Relaxed point defects in In2Ru2O7 (Fd-3m)

Each is one defect in a periodic cell, named by the atoms that it adds and removes. Nearby atoms may have rearranged, and its site needn't be the most stable one. Unless it was free, the lattice is the bulk crystal's, which may come from another functional.

One interstitial He atom (HeIn4O14Ru4), relaxed in r2SCAN with the lattice free:
23
Lattice="0.0002 4.9922 4.9927 0.0459 -5.0348 5.0346 4.995 4.9906 0.0016" pbc="T T T"
O 1.289 1.146 1.247
O 3.726 3.711 1.566
In 0.023 2.411 2.501
O 0.903 -1.225 3.618
O 3.655 1.574 3.608
O 1.591 3.71 3.676
O 3.726 5.819 3.674
O 1.207 1.231 4.109
Ru 2.491 2.445 4.94
Ru 4.989 4.938 4.941
He 0.097 -2.649 5.042
In 0.024 4.884 4.975
In 2.536 7.414 4.964
O 3.656 3.777 5.812
O 1.25 -0.949 6.192
O 3.417 1.193 6.193
O 1.207 3.276 6.155
O 4.126 6.225 6.153
Ru 2.508 -0.064 7.449
Ru 4.989 7.436 7.44
In 2.535 4.911 7.467
O 1.25 1.193 8.334
O 3.787 3.656 8.721

One interstitial N atom (In16NO56Ru16, net moment 1.1 μB), relaxed in r2SCAN with the lattice free:
89
Lattice="0.0142 10.0029 -0.0419 10.0767 4.9951 4.9567 -20.1136 0.0547 -19.9614" pbc="T T T"
O -18.566 4.339 -19.044
O -18.913 1.342 -18.789
Ru -17.526 5.137 -17.627
Ru -15.099 2.614 -17.478
In -15.045 7.489 -17.392
O -13.977 11.228 -16.604
O -16.271 5.98 -16.322
O -16.373 8.9 -16.332
O -14.201 3.676 -16.09
O -13.615 8.707 -16
O -13.685 6.149 -15.814
In -12.56 12.431 -15.079
In -10.104 5.018 -15.027
Ru -12.498 7.492 -14.912
O -11.056 8.611 -14.107
O -9.029 13.372 -13.992
O -11.687 6.135 -13.751
O -10.905 11.128 -13.661
O -11.558 3.593 -13.37
Ru -10.104 2.533 -12.54
In -7.57 5.159 -12.534
In -10.143 7.413 -12.454
In -12.488 0.053 -12.411
O -8.717 11.374 -11.792
O -8.433 8.811 -11.486
O -9.191 3.903 -11.448
O -6.372 6.783 -11.337
O -8.865 6.339 -10.909
In -9.766 10.107 -10.288
Ru -10.053 4.976 -10.052
Ru -7.606 7.644 -10.077
In -7.325 12.602 -10.075
In -5.105 5.177 -10.037
Ru -5.02 10.045 -10.008
O -6.549 9.049 -9.249
O -5.642 11.545 -8.995
O -8.473 1.341 -8.856
O -8.637 4.197 -8.91
O -6.616 6.439 -8.816
O -3.733 6.239 -8.724
O -4.012 9.16 -8.607
O -6.085 3.946 -8.421
O -3.411 13.297 -8.449
Ru -7.472 5.129 -7.604
Ru -4.954 2.563 -7.471
Ru -2.587 9.935 -7.516
In -4.938 7.485 -7.403
O -3.814 11.208 -6.586
O -6.409 1.717 -6.413
O -6.225 5.938 -6.335
O -6.293 8.801 -6.296
O -1.297 10.823 -6.288
O -1.181 6.59 -6.191
O -3.391 8.727 -6.208
O -1.237 13.739 -6.219
O -4.25 3.614 -5.973
O -3.761 6.189 -5.846
In -2.516 12.409 -5.059
In -4.995 10.033 -5.038
Ru -2.511 7.406 -4.91
O -1.053 8.553 -4.212
O 1.007 13.408 -4.017
O -0.895 11.094 -3.759
N -2.02 6.103 -3.667
O -0.727 5.909 -3.525
O -1.682 3.439 -3.202
Ru -0.077 2.509 -2.589
In 0.291 7.682 -2.649
In 2.461 5.046 -2.474
O 1.396 11.439 -1.859
O 0.81 3.863 -1.462
O 1.625 8.893 -1.395
O -1.238 8.65 -1.335
O -1.161 1.573 -1.193
O 1.138 6.345 -1.012
In 2.491 12.506 -0.166
Ru -0.016 4.968 -0.062
Ru 2.445 7.58 -0.116
Ru 4.949 10.012 -0.01
O 3.446 9.007 0.715
O 3.454 6.415 1.138
O 4.082 11.439 1.104
O 6.313 6.226 1.273
O 6.418 13.388 1.291
O 5.899 9.14 1.469
O 3.995 3.965 1.621
In 7.574 4.985 2.528
Ru 7.343 9.846 2.548
O 8.558 10.652 3.918

One interstitial P atom (In16O56PRu16, net moment 1 μB), relaxed in r2SCAN with the lattice free:
89
Lattice="-0.0198 10.0287 0.0135 -9.9983 -4.9877 4.9859 -19.9708 0.0665 20.0616" pbc="T T T"
Ru -0.041 4.957 0.025
O -1.463 4.009 1
Ru -2.672 2.505 1.394
Ru -2.371 0.13 2.378
In -5.139 7.396 2.575
O -3.679 1.307 3.399
O -6.271 -1.286 3.786
O -6.169 1.555 3.756
O -6.376 5.864 3.824
O -4.275 3.636 3.959
In -4.878 0.023 4.829
Ru -7.49 2.396 5.004
Ru -5.02 5.001 5.024
In -7.546 -2.447 5.056
In -9.852 4.919 5.057
O -6.283 3.742 5.908
O -10.848 1.424 6.113
O -8.695 3.299 6.225
O -11.129 -3.692 6.299
O -6.599 1.209 6.33
O -8.558 6.211 6.331
O -8.868 -0.927 6.369
O -11.14 3.844 6.56
In -12.449 0.324 7.447
Ru -9.951 2.545 7.468
In -9.814 7.497 7.697
O -8.818 1.224 8.361
O -13.365 3.848 8.544
O -11.303 -1.196 8.695
O -11.272 1.706 8.685
O -9.018 3.774 8.762
O -11.215 5.931 8.807
O -13.808 1.286 9.007
In -10.061 0.117 9.942
Ru -12.567 2.589 9.888
In -12.461 -2.473 9.979
O -11.303 3.785 10.826
O -11.703 1.307 11.129
O -13.874 3.457 11.083
O -13.743 6.297 11.208
O -13.702 -0.849 11.316
O -15.721 1.199 11.349
O -16.398 3.661 11.726
In -15.108 -2.438 12.269
In -12.491 4.942 12.319
Ru -12.39 0.095 12.445
Ru -14.97 2.575 12.506
In -17.381 0.028 12.594
Ru -17.551 4.987 12.575
O -13.644 1.328 13.379
O -14.096 3.918 13.63
O -16.111 -1.225 13.812
O -16.17 1.699 13.834
O -18.424 3.798 13.94
O -16.453 5.794 13.946
O -14.059 6.555 13.915
O -18.665 1.287 14.235
Ru -19.97 0.039 15.008
In -14.897 0.231 14.962
Ru -15 5.066 15.018
Ru -17.419 2.526 15.144
In -17.458 7.534 15.069
O -16.061 3.735 15.994
O -20.849 1.315 16.241
O -18.836 -0.849 16.326
O -16.549 1.184 16.322
O -18.768 6.262 16.295
O -18.492 3.276 16.582
O -21.076 3.905 16.567
In -19.988 -2.43 17.465
Ru -19.988 2.548 17.54
Ru -17.57 9.995 17.6
O -18.944 1.132 18.452
O -21.656 1.804 18.584
O -21.062 5.968 18.629
O -21.199 -1.102 18.698
O -23.202 3.846 18.815
O -19.219 3.586 19.014
P -22.842 2.439 19.362
In -22.406 -2.256 20.02
O -23.42 -0.476 20.956
O -23.717 6.63 21.241
O -25.835 1.292 21.321
O -24.003 4.021 21.51
O -26.5 3.636 21.794
In -27.392 0.093 22.523
Ru -24.987 2.633 22.558
O -28.422 3.674 23.804
O -28.546 1.057 24.278

One interstitial S atom (In16O56Ru16S, net moment 4 μB), relaxed in r2SCAN with the lattice free:
89
Lattice="0.0936 -0.0214 -10.0302 10.0605 5.0019 4.9323 -20.1878 -20.0177 0.1439" pbc="T T T"
In -7.469 -7.568 -9.851
O -1.103 -1.243 -8.333
O -6.37 -6.441 -8.23
Ru -4.997 -7.587 -7.343
S -11.719 -13.207 -6.456
O -14.326 -16.034 -6.394
O -9.077 -11.044 -6.357
O 3.959 1.555 -6.365
O -1.235 -3.475 -6.267
O -6.32 -8.442 -6.132
O -10.278 -13.69 -6.024
O 0.845 -1.632 -5.976
O -4.118 -6.559 -5.91
O -3.545 -4.028 -5.799
O -18.655 -19.115 -5.749
Ru -2.511 -2.551 -5.092
In 7.641 2.5 -5.055
Ru -17.587 -17.634 -5.015
In -7.534 -12.422 -4.961
Ru -4.955 -5.059 -4.961
In -0.087 -5.003 -4.958
Ru 0.111 -0.06 -5.016
In -5.112 -9.944 -4.938
In 5.029 -0.082 -4.925
O -16.302 -16.391 -4.066
O -13.725 -15.853 -3.894
O 3.492 1.098 -3.926
O -8.755 -10.866 -3.848
O -1.589 -3.681 -3.753
O 6.359 1.268 -3.836
O -8.779 -13.777 -3.701
O -11.837 -13.702 -3.666
O -3.746 -8.73 -3.739
O 1.279 -3.78 -3.715
O -6.672 -8.727 -3.562
O 1.154 -0.867 -3.537
O -6.304 -11.242 -3.385
O -1.267 -6.221 -3.45
O -3.937 -5.745 -3.446
In -10.181 -12.547 -2.592
In 5.038 2.466 -2.633
Ru -12.605 -15.051 -2.467
In -5.082 -7.454 -2.511
Ru -2.517 -4.894 -2.478
In 0 -2.492 -2.505
Ru 2.611 0.008 -2.495
Ru -7.619 -10.096 -2.428
O -18.289 -18.291 -1.805
O -9.069 -9.105 -1.603
O -13.398 -16.543 -1.457
O -13.926 -13.945 -1.482
O -8.38 -11.629 -1.476
O 4.146 0.698 -1.53
O -1.212 -4.087 -1.296
O -16.312 -16.276 -1.16
O -11.287 -14.201 -1.232
O -11.329 -11.324 -1.225
O -6.642 -9.268 -0.969
O -3.456 -5.864 -0.967
O 1.749 -0.989 -1.026
O 1.117 -3.496 -0.761
O -4.204 -8.43 -0.748
In -12.496 -12.657 0.041
Ru -5.108 -9.978 0
Ru 0.007 -4.937 -0.05
Ru -2.702 -7.333 0.051
Ru 2.529 -2.484 0.066
In 0.099 -0.309 0.257
O 8.705 3.861 0.737
O -1.264 -6.204 0.852
O 3.789 -1.236 0.889
O -14.006 -16.615 1.129
O -10.699 -13.633 1.126
O -8.854 -11.55 1.097
O 4.118 1.319 1.062
O -0.926 -3.713 1.224
O -5.949 -8.877 1.43
O -3.855 -6.526 1.543
O 1.358 -1.654 1.463
In -12.777 -15.299 2.404
In -7.52 -10.103 2.432
In 2.66 0.065 2.433
Ru -15.177 -17.47 2.516
Ru -9.9 -12.439 2.467
In -2.492 -4.987 2.493
Ru -0.01 -2.606 2.601
O 6.478 1.578 3.185
O 8.793 3.737 3.706
O 3.71 -1.302 3.784

One interstitial B atom (BIn16O56Ru16, net moment 1 μB), relaxed in r2SCAN with the lattice free:
89
Lattice="-0.0362 -0.0752 -9.9779 -10.0189 -4.9826 4.9154 -19.9986 0.1447 19.8837" pbc="T T T"
Ru -2.549 -0.127 -7.521
In -5.06 -2.572 -7.403
O -3.4 -1.432 -6.292
In -7.481 -2.48 -4.939
O -8.717 -3.884 -3.891
O -3.59 -1.519 -3.657
O -6.204 -1.28 -3.404
In -10.034 -2.645 -2.659
Ru -4.948 -2.441 -2.457
O -11.305 -4.241 -1.358
O -8.284 -1.162 -1.255
O -4.267 -1.202 -1.177
O -8.772 -3.704 -1.034
In -12.427 -2.613 -0.114
Ru -7.529 -2.455 -0.049
O -6.418 -1.066 0.894
O -10.961 -3.823 1.112
O -8.915 -1.663 1.104
O -13.842 -3.609 1.174
O -3.864 -0.856 1.256
O -11.45 -1.292 1.513
Ru -10.098 -2.529 2.373
In -12.607 -4.897 2.468
O -9.067 -3.959 3.112
O -16.326 -3.991 3.612
O -11.388 -3.355 3.601
O -9.088 -1.353 3.672
O -13.447 -1.229 3.677
O -6.238 -1.235 3.744
O -13.819 -3.719 4.035
Ru -15.128 -4.875 4.928
Ru -12.523 -2.499 4.909
Ru -9.959 -0.065 4.93
O -11.179 -1.337 5.75
O -15.901 -3.441 6.046
O -18.793 -3.752 6.097
O -11.601 -3.811 6.104
O -13.643 -1.586 6.227
O -8.705 -0.939 6.213
O -15.896 -0.825 6.891
In -17.565 -4.965 7.417
Ru -22.533 -4.932 7.417
In -20.077 -2.548 7.399
Ru -14.944 -2.507 7.447
In -12.414 -0.041 7.406
O -13.815 -3.871 8.269
O -21.145 -4.26 8.544
O -18.623 -1.301 8.477
O -16.284 -3.509 8.572
O -11.127 -1.275 8.624
O -13.941 -1.334 8.788
O -18.733 -3.772 8.985
Ru -15.9 -0.803 8.979
Ru -17.524 -2.442 9.789
In -20.039 -0.049 9.818
In -24.986 -4.901 9.943
In -15.047 -4.884 9.895
In -10.003 0.059 9.917
O -18.947 -1.683 10.94
O -16.387 -1.177 10.909
O -20.93 -3.81 11.1
O -16.68 -3.711 11.055
O -23.785 -3.674 11.302
O -13.959 -0.354 11.259
O -21.392 -1.282 11.461
Ru -17.482 -4.903 12.344
Ru -20.061 -2.478 12.292
In -15.016 -2.268 12.405
O -18.809 -3.681 13.194
O -19.088 -1.134 13.458
O -21.371 -3.377 13.586
O -26.546 -3.906 13.677
O -16.222 -1.056 13.77
O -23.96 -3.649 14.409
In -17.601 -2.445 14.728
Ru -19.937 0.073 14.794
Ru -22.467 -2.392 14.916
B -24.583 -4.286 15.485
O -21.006 -1.298 15.573
O -18.482 -0.725 15.899
O -25.668 -3.645 16.108
O -21.57 -3.638 16.15
In -27.446 -4.822 17.359
O -23.656 -3.538 18.409
O -26.257 -3.168 18.558
O -21.386 -1.171 18.555
In -22.62 -2.274 19.942
O -26.643 -3.491 21.102
Ru -27.608 -4.817 22.277

One interstitial F atom (FIn16O56Ru16, net moment 3 μB), relaxed in r2SCAN with the lattice free:
89
Lattice="-0.0302 9.9955 0.0264 -10.003 -4.9545 5.0267 -20.0416 0.1128 20.1487" pbc="T T T"
O -1.259 3.728 1.036
O -1.677 1.229 1.4
In -2.559 4.928 2.521
O -3.969 1.081 3.433
O -5.941 5.735 3.427
O -6.426 1.524 3.68
O -6.309 -1.344 3.755
O -4.166 3.598 3.816
F -8.08 5.647 4.797
Ru -7.582 2.531 4.92
Ru -5.006 5.002 4.936
Ru -10.077 0.078 5.104
In -5.09 9.926 5.059
In -7.609 -2.311 5.272
In -10.128 5.116 5.328
O -6.3 3.778 5.758
O -6.653 1.335 6.235
O -8.836 3.484 6.173
O -8.707 -0.631 6.273
O -10.891 1.267 6.46
O -8.937 6.51 6.701
O -11.346 3.761 6.779
In -7.515 5.047 7.359
Ru -9.973 2.617 7.616
Ru -12.626 4.997 7.66
In -10.144 -2.33 7.765
O -8.493 1.603 8.378
O -9.208 4.097 8.636
O -13.464 3.658 8.84
O -11.368 -1.133 8.988
O -10.987 1.773 9.048
O -11.539 5.934 8.995
O -13.493 1.085 9.261
Ru -12.48 2.486 10.121
Ru -10.108 5.113 10.083
In -12.63 7.529 10.21
O -11.287 3.816 11.004
O -15.947 1.355 11.184
O -13.788 -0.86 11.329
O -13.762 3.316 11.373
O -13.868 6.223 11.402
O -11.605 1.332 11.507
O -16.27 3.889 11.71
In -15.107 -2.376 12.445
Ru -17.488 -4.794 12.595
Ru -15.097 2.519 12.573
In -12.585 4.917 12.602
O -14.101 1.092 13.391
O -16.625 1.85 13.594
O -16.306 -1.113 13.733
O -16.084 5.982 13.759
O -14.129 3.675 13.894
O -18.521 4.052 13.909
O -19.111 1.629 14.468
Ru -17.59 2.661 15.042
In -17.495 7.62 15.112
In -20.114 5.114 15.303
O -16.311 3.871 15.911
O -18.715 -0.787 16.145
O -16.545 1.331 16.119
O -18.817 3.555 16.391
O -18.74 6.356 16.392
O -21.06 1.369 16.481
O -21.279 3.889 16.979
Ru -17.444 0.091 17.412
In -19.957 -2.276 17.554
Ru -20.012 2.579 17.647
In -17.56 5.016 17.611
Ru -22.635 5.075 17.745
O -18.698 1.336 17.802
O -23.49 3.709 18.907
O -21.213 -1.115 18.955
O -19.142 3.812 18.966
O -20.993 1.797 19.136
O -21.633 5.877 19.172
O -23.491 1.138 19.357
Ru -24.973 0.098 20.102
Ru -22.497 2.555 20.208
In -25.001 4.996 20.154
In -22.493 7.64 20.287
O -25.861 1.378 21.313
O -23.833 -0.818 21.444
O -23.786 3.399 21.448
O -23.782 6.315 21.405
O -26.262 3.839 21.66
In -25.102 -2.383 22.518
Ru -25.092 2.529 22.663
O -28.29 3.708 23.587
O -29.068 1.498 24.335

One interstitial Cl atom (ClIn16O56Ru16, net moment 3 μB), relaxed in r2SCAN with the lattice free:
89
Lattice="-0.0335 0.0282 -10.0863 -10.0129 5.0032 4.9957 -20.022 20.1438 -0.123" pbc="T T T"
Ru -12.591 12.648 -10.127
In -5.03 5.005 -9.998
O -8.96 8.479 -9.272
O -11.886 11.165 -9.114
O -1.702 1.208 -8.957
O -18.912 18.005 -8.948
O -3.756 3.403 -8.849
O -6.66 6.424 -8.827
O -16.644 16.508 -8.791
O -13.637 13.55 -8.691
Ru -7.57 5.139 -7.598
Ru -5.016 2.649 -7.54
Ru -14.933 12.66 -7.547
O -8.872 6.377 -7.36
O -9.329 9.125 -6.86
O -13.666 11.431 -6.765
O -18.966 16.131 -6.783
O -23.73 21.543 -6.85
O -11.209 11.073 -6.552
O -1.215 0.746 -6.344
O -4.028 3.95 -6.33
O -6.333 6.03 -6.304
O -16.477 15.841 -6.299
O -19.238 18.597 -6.294
O -14.169 13.807 -6.166
In -2.432 2.44 -5.177
In -17.658 17.488 -5.235
In -25.01 20.334 -5.233
Ru -27.551 22.705 -5.153
In -12.51 12.555 -5.139
Ru -15.104 15.167 -5.068
Ru -19.99 19.974 -5.139
Cl -9.215 7.297 -4.896
O -11.411 8.98 -4.566
O -16.402 13.93 -4.263
O -21.182 18.696 -4.22
O -6.297 3.85 -4.1
O -18.953 16.342 -3.979
O -23.771 21.495 -3.943
O -13.802 11.337 -3.842
O -9.039 5.352 -3.186
In -12.407 9.956 -2.815
In -17.64 15.122 -2.761
In -15.091 12.614 -2.683
In -22.489 20.219 -2.652
In -19.882 17.738 -2.575
In -4.983 2.573 -2.549
In -7.219 5.065 -2.42
In -9.886 7.134 -2.375
O -11.174 8.663 -1.508
O -16.219 14.044 -1.431
O -21.284 18.939 -1.335
O -6.259 3.671 -1.151
O -18.649 16.433 -1.176
O -23.895 21.403 -1.034
O -8.671 6.12 -0.762
O -14.046 11.65 -0.834
Ru -20.025 15.167 -0.339
Ru -7.492 7.533 -0.085
Ru -15.024 10.105 -0.071
In -10.202 10.073 -0.114
In -16.902 12.666 -0.015
In -20.08 19.889 0.127
O -18.726 14.769 0.927
O -21.013 16.322 1.02
O -10.967 6.154 1.094
O -28.689 24.176 1.103
O -26.029 21.51 1.186
O -13.925 9.295 1.292
O -15.839 11.35 1.274
O -23.986 19.351 1.331
O -11.427 8.719 1.379
O -16.107 13.965 1.502
O -21.434 18.736 1.551
O -6.124 3.991 1.804
Ru -10.1 7.562 2.225
Ru -17.568 15.091 2.336
Ru -12.561 10.076 2.395
Ru -20.136 17.458 2.402
Ru -22.562 20.129 2.399
O -18.205 13.445 3.232
O -11.452 6.795 3.456
O -21.474 16.627 3.558
O -13.467 8.831 3.711
O -28.471 24.02 3.724
O -16.115 11.6 3.786
O -23.322 19.097 3.881
O -26.089 22.007 3.852
Ru -12.521 7.529 4.884

One interstitial Ni atom (In16NiO56Ru16, net moment 0.4 μB), relaxed in r2SCAN with the lattice free:
89
Lattice="0.029 0.0003 -10.0318 -10.0318 5.0059 -4.987 -20.0818 20.0445 0.0576" pbc="T T T"
Ru -17.472 12.497 -14.905
Ru -27.507 22.506 -14.917
In -10.084 7.454 -12.453
In -15.075 12.348 -12.46
In -7.57 5.034 -12.317
In -20 17.488 -12.341
O -6.194 3.696 -11.303
O -11.223 8.839 -11.219
O -16.317 13.668 -11.154
O -21.3 18.842 -11.231
O -23.74 21.272 -10.971
O -13.744 11.227 -10.887
O -8.808 6.351 -10.809
O -18.939 16.38 -10.66
Ni -17.872 14.767 -10.371
In -12.507 7.5 -10.107
Ru -24.962 19.981 -10.11
Ru -10.085 5.078 -9.92
O -4.041 3.322 -9.056
O -16.793 15.812 -9.061
O -14.098 13.315 -8.996
O -23.506 19.243 -9.018
O -13.467 9.145 -8.949
O -25.939 21.262 -8.9
O -1.595 1.394 -8.768
O -6.642 6.132 -8.76
O -10.901 6.458 -8.76
O -15.927 10.973 -8.693
O -11.616 11.488 -8.68
O -21.046 16.477 -8.671
O -8.475 8.326 -8.469
O -18.434 18.314 -8.456
O -6.543 3.572 -8.368
O -29.186 24.274 -8.428
O -10.959 9.038 -8.33
O -19.217 14.196 -8.317
O -20.978 19.047 -8.256
O -16.682 13.387 -8.234
Ru -12.446 10.067 -7.563
Ru -15.116 12.445 -7.558
Ru -22.526 20.052 -7.574
Ru -25.138 22.542 -7.585
Ru -7.585 4.927 -7.472
Ru -9.956 7.621 -7.425
Ru -17.607 14.902 -7.429
Ru -19.974 17.634 -7.418
O -23.879 21.24 -6.761
O -13.792 11.246 -6.704
O -8.72 6.291 -6.519
O -16.161 15.815 -6.462
O -18.759 16.319 -6.543
O -4.037 3.737 -6.443
O -13.391 8.737 -6.416
O -14.145 13.746 -6.425
O -23.507 18.719 -6.419
O -1.284 0.933 -6.266
O -6.196 5.711 -6.284
O -26.382 21.643 -6.331
O -11.266 6.72 -6.238
O -11.325 10.963 -6.194
O -16.299 11.565 -6.187
O -21.275 16.786 -6.16
O -9.346 8.745 -5.976
O -19.114 18.823 -6.043
O -28.481 23.844 -6.002
O -18.293 13.961 -5.872
In -24.948 20.045 -5.151
In -15.005 10.044 -5.109
In -12.606 12.5 -5.141
In -17.51 17.471 -5.054
Ru -4.895 4.844 -5.039
In -10.084 5.133 -5.028
In -7.345 7.095 -4.953
Ru -12.598 7.581 -5.018
In -20.079 15.188 -4.975
Ru -22.645 17.612 -4.979
Ru -10.21 10.081 -4.808
O -5.883 3.362 -4.233
O -21.647 19.07 -4.174
O -11.631 8.969 -4.064
O -16.053 13.656 -4.056
O -13.823 11.272 -3.775
O -23.828 21.287 -3.8
O -8.804 6.198 -3.652
O -18.776 16.335 -3.678
In -17.294 15.018 -2.798
In -4.905 2.452 -2.476
In -22.516 20.166 -2.456
In -12.491 10.18 -2.405

One interstitial Co atom (CoIn16O56Ru16, net moment 1 μB), relaxed in r2SCAN with the lattice free:
89
Lattice="-0.0146 10.0295 0.0164 10.0389 5.0083 5.0144 -20.0786 -0.0036 -20.0525" pbc="T T T"
O -18.75 4.228 -18.879
Ru -17.46 5.057 -17.664
In -17.543 9.992 -17.673
O -16.007 5.804 -16.596
O -14.148 11.045 -16.638
O -16.329 8.764 -16.358
O -14.189 3.583 -16.296
O -13.524 8.576 -16.26
O -13.56 6.042 -15.865
O -11.674 10.835 -15.822
Ru -15.033 4.986 -15.146
In -12.64 2.565 -15.005
Ru -12.499 7.419 -15.001
In -10.07 4.933 -14.915
Ru -10.08 10.095 -14.945
O -11.218 8.664 -14.073
O -8.811 6.294 -13.806
O -11.686 6.171 -13.727
O -8.784 13.428 -13.735
O -11.329 3.645 -13.369
O -10.837 11.09 -13.391
In -12.575 9.872 -12.653
In -10.072 7.51 -12.507
Ru -9.97 2.509 -12.423
O -8.524 11.416 -11.626
O -6.549 6.653 -11.488
O -8.386 8.806 -11.396
O -9.126 3.903 -11.268
O -9.021 6.454 -10.837
In -9.586 10.089 -10.198
Ru -7.563 7.526 -10.109
In -7.546 2.689 -9.983
In -5.034 14.91 -9.964
O -6.316 8.808 -9.275
O -5.89 11.352 -9.015
O -6.611 6.271 -8.899
O -3.768 6.201 -8.759
O -8.78 8.514 -8.823
O -3.828 9.062 -8.78
O -8.726 1.378 -8.729
O -3.739 13.313 -8.708
O -6.293 3.784 -8.459
In -5.077 7.533 -7.657
In -7.535 10.004 -7.598
Ru -5.126 12.44 -7.551
Ru -7.484 5.107 -7.53
Ru -2.575 9.901 -7.497
O -3.956 11.063 -6.632
O -5.997 5.849 -6.461
O -3.381 8.547 -6.335
O -6.285 8.766 -6.345
O -4.24 3.527 -6.198
O -1.393 10.861 -6.226
O -1.356 13.802 -6.141
O -0.907 6.758 -5.857
O -3.382 5.923 -5.816
In -2.662 12.311 -5.156
Ru -4.996 4.952 -5.081
In -5.01 9.869 -4.986
Ru -0.06 10.112 -4.973
Ru -2.474 7.511 -4.898
Co -1.999 5.071 -4.623
O -1.359 8.912 -4.051
O -3.681 4.09 -3.775
O 1.192 9.276 -3.702
O -0.933 11.409 -3.737
O -1.705 6.506 -3.311
O -1.225 3.906 -3.074
In -2.364 0.123 -2.465
Ru 0.052 2.626 -2.49
In 0.039 7.684 -2.496
O 1.512 11.56 -1.737
O 3.455 6.683 -1.521
O 0.897 3.964 -1.293
O -1.074 1.64 -1.171
O 1.589 8.989 -1.187
O 0.91 6.545 -0.762
Ru 2.442 7.544 -0.068
In 2.452 2.611 -0.012
O 3.79 8.732 0.799
O 3.418 6.23 1.057
O 4.073 11.246 1.132
O 6.119 13.249 1.146
O 6.268 6.158 1.263
O 3.758 3.719 1.522
In 5.008 7.53 2.393
Ru 4.926 12.449 2.471
Ru 7.427 10.012 2.76
O 8.757 13.8 3.834

One interstitial H atom (HIn16O56Ru16, net moment 3 μB), relaxed in r2SCAN with the lattice free:
89
Lattice="0.0096 0.004 -10.0034 -10.0192 4.9913 -4.9938 -20.028 19.997 0.0118" pbc="T T T"
Ru -12.439 7.47 -14.906
Ru -22.463 17.459 -14.893
O -23.391 18.367 -13.449
In -7.811 4.751 -12.486
In -10.018 7.335 -12.5
In -14.957 12.487 -12.365
In -20.058 17.35 -12.445
In -4.962 2.493 -12.335
In -12.584 10.004 -12.348
In -22.546 20.062 -12.315
O -11.261 8.638 -11.295
O -16.241 13.85 -11.26
O -6.314 3.792 -11.249
O -21.243 18.688 -11.208
O -8.739 6.149 -10.968
O -18.764 16.27 -10.911
O -13.756 11.253 -10.771
O -23.809 21.292 -10.719
O -9.075 8.243 -9.075
O -18.396 14.203 -9.058
O -28.483 24.155 -8.955
O -15.828 11.637 -8.885
O -19.021 18.372 -8.865
O -1.554 1.051 -8.782
O -6.588 6.388 -8.81
O -11.665 11.061 -8.78
O -10.944 6.054 -8.726
O -20.939 16.024 -8.736
O -16.62 16.494 -8.686
O -25.98 21.405 -8.721
O -3.397 3.286 -8.472
O -14.104 9.209 -8.472
O -24.117 19.212 -8.455
O -11.532 8.542 -8.393
O -5.919 3.996 -8.319
O -21.618 18.442 -8.266
O -15.861 14.11 -8.249
Ru -7.418 5.031 -7.604
Ru -10.086 7.462 -7.633
Ru -17.455 15.031 -7.588
Ru -20.142 17.372 -7.554
Ru -12.602 9.921 -7.463
Ru -4.926 2.592 -7.446
Ru -14.86 12.698 -7.406
Ru -22.582 19.901 -7.446
O -8.77 6.241 -6.775
O -18.825 16.159 -6.74
O -9.08 8.786 -6.494
O -13.768 11.284 -6.54
O -18.422 13.653 -6.504
O -23.756 21.247 -6.539
O -28.43 23.74 -6.386
O -1.225 0.724 -6.254
O -6.254 5.964 -6.288
O -11.28 6.588 -6.27
O -11.249 10.786 -6.264
O -16.255 11.79 -6.33
O -19.205 18.609 -6.294
O -16.304 15.927 -6.214
O -21.31 16.498 -6.23
O -26.276 21.759 -6.217
O -4.097 3.733 -6.07
O -13.416 8.793 -6.043
O -14.039 13.78 -6.013
O -23.434 18.771 -6.041
In -7.614 7.515 -5.292
In -9.95 5.043 -5.17
Ru -9.921 9.913 -5.063
In -15.108 10.171 -5.068
In -17.564 17.422 -5.075
In -2.46 2.37 -5.026
In -12.442 12.324 -5.014
Ru -19.984 19.886 -4.987
In -25.054 20.155 -5.006
Ru -27.591 22.599 -5.011
Ru -5.052 5.051 -4.94
Ru -15.094 15.046 -4.889
O -6.58 4.076 -4.208
O -10.891 8.464 -4.238
O -16.595 13.968 -4.216
O -20.956 18.461 -4.144
O -8.687 6.247 -3.844
O -18.819 16.203 -3.797
O -13.779 11.244 -3.68
O -23.785 21.281 -3.648
H -6.501 6.387 -3.265
In -17.462 15.152 -2.479
Ru -7.565 7.552 -0.109
In -10.043 9.959 -0.091
